Relaxed structures from a DFT study of the aqueous equilibrium [ZnF2(H2O)4] ⇌ [ZnF2(OH)(H2O)]⁻ + 2 H2O + H⁺

They can include metastable forms and fragments. Learned potentials proposed many of the starting structures.

A dissolved species (2 F, 6 H, 3 O and 1 Zn atoms, singlet), relaxed in B3LYP-D4 in a continuum of water:
12
pbc="F F F"
Zn -0.534 0.385 -0.161
F -0.921 1.596 1.262
F -1.376 0.12 -1.852
O 0.898 1.799 -1.041
O -1.787 -1.174 0.746
O 1.098 -0.911 0.144
H 1.409 1.442 -1.786
H 1.562 2.14 -0.42
H -1.57 -1.376 1.671
H -1.746 -2.027 0.284
H 1.01 -1.52 0.896
H 1.958 -0.474 0.257

A dissolved species (2 F, 8 H, 4 O and 1 Zn atoms, singlet), relaxed in B3LYP-D4 in a continuum of water:
15
pbc="F F F"
Zn -0.101 0.135 0.013
F 1.556 1.11 -0.26
F -1.755 -0.842 0.285
O -0.655 1.536 1.643
O 0.929 -1.181 1.491
O 0.454 -1.246 -1.651
O -1.117 1.473 -1.437
H -1.154 1.1 2.353
H 0.126 1.912 2.08
H 1.877 -1.266 1.299
H 0.59 -2.091 1.487
H 1.417 -1.32 -1.749
H 0.147 -2.156 -1.507
H -0.505 1.818 -2.107
H -1.81 1.018 -1.941

A dissolved species (2 F, 4 H, 2 O and 1 Zn atoms, singlet), relaxed in B3LYP-D4 in a continuum of water:
9
pbc="F F F"
Zn 0.753 0.421 0.288
F 1.015 0.467 2.15
F 1.912 1.168 -0.99
O -1.111 1.254 -0.049
O 0.532 -1.576 -0.205
H -1.445 1.184 -0.959
H -1.824 0.915 0.518
H 0.247 -1.759 -1.117
H -0.078 -2.074 0.365

A dissolved species (2 F, 8 H, 4 O and 1 Zn atoms, singlet), relaxed in B3LYP-D4 in a continuum of water:
15
pbc="F F F"
Zn 0.18 -0.177 0.679
F 1.495 -1.495 1.275
F -0.557 0.562 2.331
O -1.08 1.29 -0.413
O 0.616 -0.827 -1.397
O 1.737 1.383 0.492
O -1.471 -1.644 0.547
H -1.684 1.677 0.242
H -1.659 0.882 -1.077
H 0.934 -0.105 -1.963
H 1.361 -1.448 -1.342
H 1.526 2.047 -0.184
H 2.602 1.027 0.232
H -2.289 -1.304 0.944
H -1.711 -1.869 -0.367

A dissolved species with 12 outer waters (2 F, 32 H, 16 O and 1 Zn atoms, singlet), relaxed in B3LYP-D4 in a continuum of water:
51
pbc="F F F"
Zn -0.362 -0.411 -0.904
F 1.438 0.282 -1.666
F -2.214 -1.141 -0.274
O -0.538 1.251 0.362
O 0.642 -1.615 0.568
O -0.331 -2.106 -2.21
O -1.395 0.811 -2.38
H -1.141 1.037 1.111
H 0.309 1.59 0.753
H 1.534 -1.931 0.265
H 0.082 -2.419 0.688
H 0.425 -2.136 -2.83
H -1.173 -2.191 -2.705
H -0.801 1.583 -2.563
H -1.519 0.365 -3.232
O 3.126 -2.308 -0.315
H 2.976 -2.31 -1.284
H 3.465 -1.404 -0.138
O 3.438 0.491 -0.008
H 4.193 0.918 -0.441
H 2.72 0.457 -0.694
O 0.034 -0.721 3.178
H -0.872 -0.425 2.935
H 0.404 -1.019 2.319
O 1.782 2.258 1.341
H 2.471 1.664 0.964
H 1.729 2.047 2.307
O 1.385 1.511 3.932
H 0.909 0.668 3.706
H 2.168 1.236 4.431
O -2.365 0.111 2.063
H -3.231 0.51 2.309
H -2.506 -0.411 1.239
O 1.008 4.286 -0.39
H 0.181 4.664 -0.055
H 1.281 3.632 0.294
O -3.061 -1.987 -2.664
H -2.912 -1.684 -1.736
H -3.551 -2.819 -2.584
O 0.63 2.631 -2.624
H 0.7 3.256 -1.865
H 1.098 1.824 -2.311
O 2.289 -1.804 -3.014
H 2.805 -1.631 -3.815
H 2.071 -0.919 -2.628
O -4.797 1.243 2.764
H -5.05 1.037 3.677
H -4.781 2.213 2.73
O -1.408 -3.411 0.828
H -1.427 -4.123 0.173
H -1.858 -2.647 0.39

A dissolved species with 12 outer waters (2 F, 30 H, 15 O and 1 Zn atoms, singlet), relaxed in B3LYP-D4 in a continuum of water:
48
pbc="F F F"
Zn -1.15 1.23 0.826
F -1.529 1.6 2.751
F -2.009 1.638 -0.89
O -0.113 3.087 0.761
O -2.447 -0.457 1.052
O 0.524 0.07 0.726
H 0.576 3.169 0.056
H 0.343 3.21 1.624
H -2.315 -0.873 1.928
H -2.4 -1.178 0.378
H 0.684 -0.484 1.549
H 1.403 0.48 0.472
O -1.672 -0.833 3.706
H -1.644 0.143 3.532
H -2.177 -0.956 4.523
O 1.683 3.142 -1.301
H 2.054 3.964 -1.654
H 1.024 2.81 -1.976
O 0.383 -1.961 -1.103
H -0.563 -2.243 -1.119
H 0.388 -1.196 -0.475
O -0.003 -0.538 -3.489
H 0.422 -0.951 -4.255
H 0.242 -1.087 -2.708
O 0.856 -1.518 2.817
H -0.029 -1.432 3.237
H 0.847 -2.363 2.31
O -2.704 -0.244 -2.678
H -2.524 0.462 -2.011
H -1.847 -0.346 -3.142
O -0.247 2.163 -2.839
H -0.921 2.04 -2.128
H -0.056 1.247 -3.139
O 3.089 -1.255 -1.798
H 2.223 -1.679 -1.638
H 3.742 -1.886 -1.458
O 2.864 0.972 -0.113
H 3.019 0.253 -0.766
H 2.585 1.762 -0.631
O 0.583 3.023 3.441
H -0.207 2.434 3.349
H 1.319 2.428 3.648
O -2.33 -2.28 -0.981
H -2.942 -3.027 -1.061
H -2.59 -1.615 -1.678
O 0.928 -3.684 1.077
H 1.812 -4.079 1.02
H 0.828 -3.161 0.249

A dissolved species (2 F, 3 H, 2 O and 1 Zn atoms, charge -1, singlet), relaxed in B3LYP-D4 in a continuum of water:
8
pbc="F F F"
Zn -0.51 -0.259 0.419
F -1.064 -1.996 -0.188
F -1.972 0.982 0.303
O 0.664 -0.294 1.936
O 0.634 0.477 -1.238
H 0.754 0.595 2.308
H 0.112 0.584 -2.051
H 1.382 -0.089 -1.49

A dissolved species (2 F, 1 H, 1 O and 1 Zn atoms, charge -1, singlet), relaxed in B3LYP-D4 in a continuum of water:
5
pbc="F F F"
Zn 0.08 -0.099 -0.41
F -0.275 1.493 -1.356
F 0.629 -1.499 -1.547
O -0.069 -0.357 1.444
H -0.365 0.462 1.869

A dissolved species (2 F, 3 H, 2 O and 1 Zn atoms, charge -1, singlet), relaxed in B3LYP-D4 in a continuum of water:
8
pbc="F F F"
Zn -0.522 -0.046 0.489
F -1.11 -1.827 0.062
F -2.019 1.157 0.484
O 0.804 0.228 1.849
O 0.404 0.575 -1.342
H 1.236 -0.611 2.063
H -0.088 0.317 -2.139
H 1.295 0.207 -1.465

A dissolved species (2 F, 3 H, 2 O and 1 Zn atoms, charge -1, singlet), relaxed in B3LYP-D4 in a continuum of water:
8
pbc="F F F"
Zn -0.587 -0.132 0.456
F -1.08 -1.898 -0.113
F -2.147 0.983 0.58
O 0.705 0.142 1.85
O 0.274 0.614 -1.362
H 1.31 -0.612 1.893
H 0.351 -0.058 -2.06
H 1.174 0.961 -1.244

A dissolved species (2 F, 3 H, 2 O and 1 Zn atoms, charge -1, singlet), relaxed in B3LYP-D4 in a continuum of water:
8
pbc="F F F"
Zn -0.662 0.292 -0.02
F -0.738 1.652 -1.375
F -1.922 -1.102 -0.413
O -0.423 0.944 1.769
O 1.149 -0.744 -0.518
H 1.18 -1.06 -1.436
H -0.532 0.22 2.401
H 1.948 -0.202 -0.409

A dissolved species (2 F, 3 H, 2 O and 1 Zn atoms, charge -1, singlet), relaxed in B3LYP-D4 in a continuum of water:
8
pbc="F F F"
Zn 0.336 0.173 -0.546
F -0.541 -0.959 -1.83
F 0.248 1.998 -1.139
O 1.914 -0.469 0.336
O -1.075 0.321 1.056
H -1.242 -0.52 1.513
H 2.312 -1.186 -0.177
H -1.951 0.643 0.786

A dissolved species with 12 outer waters (2 F, 27 H, 14 O and 1 Zn atoms, charge -1, singlet), relaxed in B3LYP-D4 in a continuum of water:
44
pbc="F F F"
Zn -1.016 -0.386 -0.567
F -2.116 -1.908 -1.11
F -2.196 1.161 -0.555
O -0.064 -0.666 1.089
O 0.203 -0.047 -2.156
H 0.046 -1.62 1.268
H 0.697 -0.88 -2.396
H 0.903 0.628 -1.911
O -1.319 2.829 1.333
H -0.991 2.254 2.066
H -1.691 2.192 0.676
O -2.972 4.795 -0.01
H -2.509 4.284 0.68
H -2.643 4.381 -0.836
O 2.056 1.683 -1.33
H 2.291 1.167 -0.522
H 1.564 2.468 -0.992
O -0.462 0.934 3.145
H -0.307 0.273 2.401
H 0.413 1.093 3.528
O 0.526 3.78 -0.418
H -0.07 3.488 0.322
H 0.886 4.639 -0.152
O -0.305 -3.879 -1.249
H -1.029 -3.211 -1.245
H 0.058 -3.834 -0.334
O 3.255 -2.566 0.743
H 3.065 -1.596 0.804
H 3.931 -2.737 1.415
O 0.727 -3.45 1.281
H 0.689 -4.073 2.021
H 1.684 -3.224 1.16
O 1.464 -2.367 -2.646
H 0.849 -2.992 -2.176
H 1.453 -2.645 -3.574
O -1.707 3.302 -2.121
H -1.922 2.466 -1.647
H -0.855 3.568 -1.718
O -3.174 -3.035 1.081
H -2.796 -2.633 0.263
H -3.196 -3.985 0.896
O 2.435 0.048 0.853
H 1.454 -0.196 0.968
H 2.69 0.499 1.672

A dissolved species with 12 outer waters (2 F, 31 H, 16 O and 1 Zn atoms, charge -1, singlet), relaxed in B3LYP-D4 in a continuum of water:
50
pbc="F F F"
Zn -0.007 -0.09 0.16
F 2.03 -0.238 0.066
F -0.318 -2.071 -0.431
O -0.09 -0.437 2.163
O -2.129 0.23 0.207
O 0.381 2.165 0.537
O -0.035 0.554 -1.876
H 0.579 -1.085 2.426
H -2.597 0.962 -0.266
H -2.508 0.137 1.108
H 1.297 2.277 0.236
H 0.423 2.246 1.524
H -0.891 0.43 -2.347
H 0.643 0.114 -2.451
O -1.164 3.825 -1.034
H -1.395 4.628 -0.543
H -0.615 3.29 -0.412
O 1.464 -3.057 -2.096
H 1.009 -3.734 -2.619
H 0.783 -2.72 -1.459
O 3.757 0.471 -1.717
H 3.107 0.252 -0.992
H 3.76 1.438 -1.774
O -0.722 -3.76 1.576
H -0.561 -3.134 0.828
H -0.542 -4.636 1.206
O 0.534 1.801 3.206
H 0.255 0.864 2.868
H -0.145 2.086 3.834
O 1.865 -0.662 -3.414
H 2.629 -0.26 -2.938
H 1.777 -1.564 -3.023
O -3.288 2.099 -1.397
H -3.055 1.509 -2.145
H -2.561 2.764 -1.347
O -2.447 0.091 -3.149
H -2.41 0.014 -4.113
H -2.516 -0.837 -2.798
O 3.154 -1.127 2.305
H 2.729 -0.796 1.476
H 3.144 -0.355 2.91
O -2.606 -0.518 2.829
H -1.607 -0.56 2.685
H -2.738 0.16 3.507
O 3.046 1.127 4.038
H 3.656 1.817 3.737
H 2.145 1.456 3.789
O -2.401 -2.371 -2.024
H -1.642 -2.265 -1.393
H -3.174 -2.53 -1.462

A dissolved species (2 F, 6 H, 3 O and 1 Zn atoms, singlet), relaxed in B3LYP-D4 in a continuum of water:
12
pbc="F F F"
Zn 0.608 0.136 -0.268
F 1.364 -1.055 -1.552
F 1.298 1.751 0.474
O 1.463 -1.031 1.386
O -1.282 -0.5 0.409
O -0.462 1.248 -1.83
H 1.212 -0.713 2.268
H -0.978 2.001 -1.496
H -1.341 -0.684 1.361
H -2.016 0.104 0.21
H -1.093 0.716 -2.341
H 1.228 -1.973 1.379

A dissolved species (2 F, 8 H, 4 O and 1 Zn atoms, singlet), relaxed in B3LYP-D4 in a continuum of water:
15
pbc="F F F"
Zn 0.003 0.002 -0.002
F -1.273 -1.182 0.854
F 1.284 1.185 -0.85
O 1.649 -1.416 0.487
O -0.333 -1.05 -1.933
O -1.639 1.423 -0.494
O 0.33 1.05 1.935
H 1.503 -1.872 1.331
H -0.587 -1.977 -1.798
H -2.485 0.965 -0.617
H 0.527 1.992 1.808
H -1.482 1.889 -1.331
H 0.465 -1.086 -2.484
H 2.497 -0.956 0.593
H -0.459 1.032 2.5

A dissolved species (2 F, 4 H, 2 O and 1 Zn atoms, singlet), relaxed in B3LYP-D4 in a continuum of water:
9
pbc="F F F"
Zn 0.011 0.657 -0.624
F -1.438 0.738 -1.819
F 1.473 1.842 -0.63
O 0.799 -1.248 -0.784
O -0.781 0.741 1.283
H 0.146 -1.969 -0.784
H 1.451 -1.487 -0.103
H -1.517 0.131 1.458
H -0.144 0.596 2.004

A dissolved species (2 F, 8 H, 4 O and 1 Zn atoms, singlet), relaxed in B3LYP-D4 in a continuum of water:
15
pbc="F F F"
Zn -0.068 0.135 0.063
F -1.373 -0.981 0.969
F 1.24 1.249 -0.841
O 1.56 -1.246 0.709
O -0.369 -1.033 -1.813
O -1.686 1.53 -0.542
O 0.204 1.323 1.92
H 2.289 -1.285 0.07
H -0.578 -1.967 -1.646
H -2.534 1.078 -0.679
H 0.017 0.802 2.717
H -1.5 1.976 -1.384
H 0.424 -1.05 -2.372
H 1.256 -2.163 0.797
H 1.117 1.632 2.031

A dissolved species (2 F, 8 H, 4 O and 1 Zn atoms, singlet), relaxed in B3LYP-D4 in a continuum of water:
15
pbc="F F F"
Zn -0.074 -0.029 0.149
F 0.689 1.254 1.385
F -0.85 -1.315 -1.081
O -2.113 0.401 0.932
O -0.325 1.579 -1.377
O 1.958 -0.505 -0.629
O 0.134 -1.626 1.679
H -2.791 0.123 0.295
H -2.274 1.348 1.071
H 0.417 2.205 -1.384
H -0.354 1.215 -2.277
H 1.927 -0.863 -1.531
H 2.533 0.274 -0.687
H 0.161 -2.508 1.276
H 0.964 -1.553 2.178

A dissolved species (2 F, 8 H, 4 O and 1 Zn atoms, singlet), relaxed in B3LYP-D4 in a continuum of water:
15
pbc="F F F"
Zn 0.631 0.254 -0.255
F 2.144 0.923 0.786
F 1.213 0.44 -2.109
O 1.301 -1.856 -0.187
O -0.365 2.231 -0.203
O -1.34 -0.428 -1.011
O -0.329 -0.253 1.681
H 1.272 -2.295 -1.052
H 0.217 0.161 2.37
H -1.264 -0.555 -1.971
H -0.084 2.773 0.552
H 0.752 -2.409 0.393
H -1.33 2.171 -0.124
H -1.211 0.136 1.791
H -1.607 -1.294 -0.664

A dissolved species with 12 outer waters (2 F, 32 H, 16 O and 1 Zn atoms, singlet), relaxed in B3LYP-D4 in a continuum of water:
51
pbc="F F F"
Zn -0.237 0.865 -0.155
F -1.389 -0.133 1.245
F 1.091 1.895 -1.408
O 1.462 -0.381 0.356
O -0.743 -0.593 -1.65
O -1.877 2.062 -0.749
O 0.217 2.363 1.31
H 1.927 -0.762 -0.438
H -0.559 -1.511 -1.336
H -2.62 1.577 -1.194
H 0.088 2.035 2.227
H -1.574 2.766 -1.369
H -0.161 -0.455 -2.427
H 1.112 -1.155 0.854
H 1.154 2.652 1.223
O 2.708 -1.432 -1.793
H 3.654 -1.224 -1.808
H 2.311 -0.887 -2.514
O 0.115 -2.226 1.942
H 0.655 -1.895 2.698
H -0.566 -1.526 1.8
O 1.543 -0.83 3.912
H 0.804 -0.18 3.918
H 2.244 -0.383 3.395
O -3.052 -3.601 -0.648
H -3.262 -4.316 -0.028
H -2.067 -3.54 -0.644
O 2.798 2.884 0.45
H 2.345 2.483 -0.326
H 3.176 2.131 0.948
O -0.436 3.875 -2.25
H 0.248 3.196 -2.027
H -0.527 3.838 -3.214
O -3.97 0.645 -1.736
H -3.739 0.181 -2.555
H -3.921 -0.05 -1.023
O -0.337 -3.132 -0.646
H 0.309 -3.713 -1.075
H -0.013 -2.995 0.271
O 1.254 0.229 -3.392
H 1.321 0.595 -4.286
H 1.269 0.993 -2.758
O -0.58 0.927 3.52
H -1.264 1.231 4.135
H -1.051 0.487 2.769
O -3.704 -1.078 0.327
H -3.501 -1.987 0.005
H -2.851 -0.742 0.696
O 3.328 0.555 2.084
H 2.705 0.174 1.415
H 4.166 0.088 1.95

A dissolved species with 12 outer waters (2 F, 30 H, 15 O and 1 Zn atoms, singlet), relaxed in B3LYP-D4 in a continuum of water:
48
pbc="F F F"
Zn 0.47 -1.007 -0.748
F 0.194 -2.474 -2.084
F 1.59 0.547 -0.159
O 1.944 -2.247 0.115
O -0.973 -1.329 0.661
O -0.474 0.267 -2.104
H 2.131 -2.114 1.076
H -0.55 1.234 -1.91
H -0.676 -1.095 1.585
H -1.825 -0.847 0.504
H -1.389 -0.02 -2.343
H 1.726 -3.197 -0.017
O 0.262 1.815 1.838
H 0.771 2.655 1.918
H 0.703 1.346 1.094
O 1.83 4.093 1.555
H 1.88 3.838 0.598
H 1.346 4.933 1.568
O 1.866 3.095 -1.012
H 1.876 2.145 -0.76
H 0.937 3.22 -1.305
O -2.254 -3.14 -2.729
H -2.598 -3.694 -2.012
H -1.318 -2.929 -2.47
O -3.04 -0.586 -2.545
H -3.588 -0.298 -3.291
H -2.875 -1.561 -2.666
O -3.259 0.015 0.083
H -3.33 -0.179 -0.885
H -4.088 -0.291 0.482
O 1.047 -4.66 -0.88
H 0.312 -5.062 -0.393
H 0.634 -3.945 -1.426
O -2.141 2.497 0.683
H -1.317 2.242 1.168
H -2.597 1.645 0.499
O -0.837 2.938 -1.624
H -1.391 2.869 -0.798
H -1.385 3.387 -2.285
O -0.073 -0.616 3.094
H 0.065 0.328 2.854
H 0.834 -0.999 3.083
O 3.601 0.614 1.581
H 4.441 0.455 1.126
H 2.914 0.595 0.871
O 2.501 -1.582 2.705
H 3.074 -2.109 3.282
H 3.032 -0.792 2.423

A dissolved species (2 F, 3 H, 2 O and 1 Zn atoms, charge -1, singlet), relaxed in B3LYP-D4 in a continuum of water:
8
pbc="F F F"
Zn -0.181 -0.695 -0.094
F -0.9 -1.755 1.338
F -1.509 -0.443 -1.461
O 1.648 -1.032 -0.569
O -0.172 1.214 0.883
H 0.365 1.881 0.422
H 1.8 -0.787 -1.492
H -1.052 1.616 0.973

A dissolved species (2 F, 3 H, 2 O and 1 Zn atoms, charge -1, singlet), relaxed in B3LYP-D4 in a continuum of water:
8
pbc="F F F"
Zn 0.444 0.503 -0.215
F 1.325 1.298 1.297
F 1.726 -0.293 -1.402
O -0.363 -1.29 0.644
O -1.055 1.479 -0.911
H 0.271 -1.784 1.19
H -1.126 -1.13 1.224
H -1.221 1.217 -1.827

A dissolved species (2 F, 3 H, 2 O and 1 Zn atoms, charge -1, singlet), relaxed in B3LYP-D4 in a continuum of water:
8
pbc="F F F"
Zn -0.713 0.048 -0.28
F -2.097 -1.217 0.131
F -0.382 0.11 -2.172
O 1.017 -1.089 0.282
O -0.78 1.663 0.757
H 1.779 -0.919 -0.297
H 1.337 -0.912 1.182
H -0.162 2.315 0.397

A dissolved species with 12 outer waters (2 F, 27 H, 14 O and 1 Zn atoms, charge -1, singlet), relaxed in B3LYP-D4 in a continuum of water:
44
pbc="F F F"
Zn 0.041 -0.554 -0.332
F -0.687 0.925 0.734
F -0.241 0.018 -2.182
O 2.05 -0.402 -0.118
O -0.699 -2.265 0.117
H 0.018 -2.888 0.356
H 2.384 -0.828 0.716
H 2.345 0.551 -0.12
O 1.493 -3.921 0.935
H 1.216 -4.539 1.628
H 1.983 -3.209 1.411
O 2.762 -1.749 2.089
H 2.286 -1.412 2.899
H 3.698 -1.818 2.333
O 2.603 2.214 -0.298
H 2.004 2.382 -1.072
H 3.494 2.428 -0.613
O 1.359 -0.874 4.201
H 0.49 -0.531 3.851
H 1.769 -0.118 4.648
O -0.998 -0.006 3.226
H -0.832 0.424 2.355
H -1.51 -0.814 2.975
O -2.628 1.263 -2.36
H -1.784 0.755 -2.352
H -2.986 1.137 -1.451
O -2.284 -2.229 2.218
H -3.161 -1.967 1.899
H -1.701 -2.247 1.393
O -2.267 -3.144 -1.842
H -1.668 -2.845 -1.096
H -2.82 -3.836 -1.451
O 0.916 2.398 -2.413
H 0.128 2.99 -2.349
H 0.529 1.487 -2.378
O -3.306 0.887 0.323
H -3.71 1.659 0.747
H -2.345 0.938 0.556
O -1.492 3.752 -2.311
H -1.982 2.887 -2.315
H -1.684 4.144 -1.446
O 2.4 2.765 -4.704
H 1.862 2.652 -3.883
H 2.955 3.539 -4.526

A dissolved species with 12 outer waters (2 F, 31 H, 16 O and 1 Zn atoms, charge -1, singlet), relaxed in B3LYP-D4 in a continuum of water:
50
pbc="F F F"
Zn -0.368 0.255 0.366
F -0.503 -0.143 2.429
F -0.75 2.242 0.704
O 1.734 0.725 0.666
O -0.064 -1.693 -0.133
H 0.36 -2.174 0.591
H 2.392 0.206 0.136
H 1.916 1.671 0.506
O -2.563 0.074 0.161
H -2.93 0.141 1.073
H -2.748 -0.843 -0.142
O -0.221 0.699 -1.801
H 0.119 1.595 -2.048
H 0.454 0.053 -2.123
O -3.064 0.413 2.885
H -2.113 0.15 2.866
H -3.027 1.392 2.796
O 1.427 3.482 0.204
H 1.584 4.285 0.721
H 0.53 3.132 0.477
O 3.178 -2.734 1.358
H 2.385 -2.521 1.913
H 3.034 -3.642 1.053
O 0.69 1.845 3.741
H 0.254 1.117 3.235
H 1.075 2.41 3.055
O 0.767 3.176 -2.429
H 1.551 3.094 -2.993
H 1.114 3.418 -1.537
O -2.177 -0.832 -3.182
H -1.586 -0.178 -2.75
H -2.386 -1.463 -2.457
O 3.48 -0.883 -0.665
H 2.877 -1.165 -1.386
H 3.399 -1.592 0.018
O 1.352 -1.493 -2.31
H 0.812 -1.707 -1.481
H 0.883 -1.906 -3.068
O 1.018 -2.203 2.96
H 1.305 -2.122 3.881
H 0.448 -1.407 2.788
O -2.392 -2.437 -0.928
H -2.681 -3.313 -0.635
H -1.446 -2.288 -0.575
O -2.595 3.113 2.322
H -1.9 2.818 1.673
H -3.287 3.523 1.784
O -0.283 -2.415 -4.399
H -1.007 -1.829 -4.059
H -0.047 -2.048 -5.264
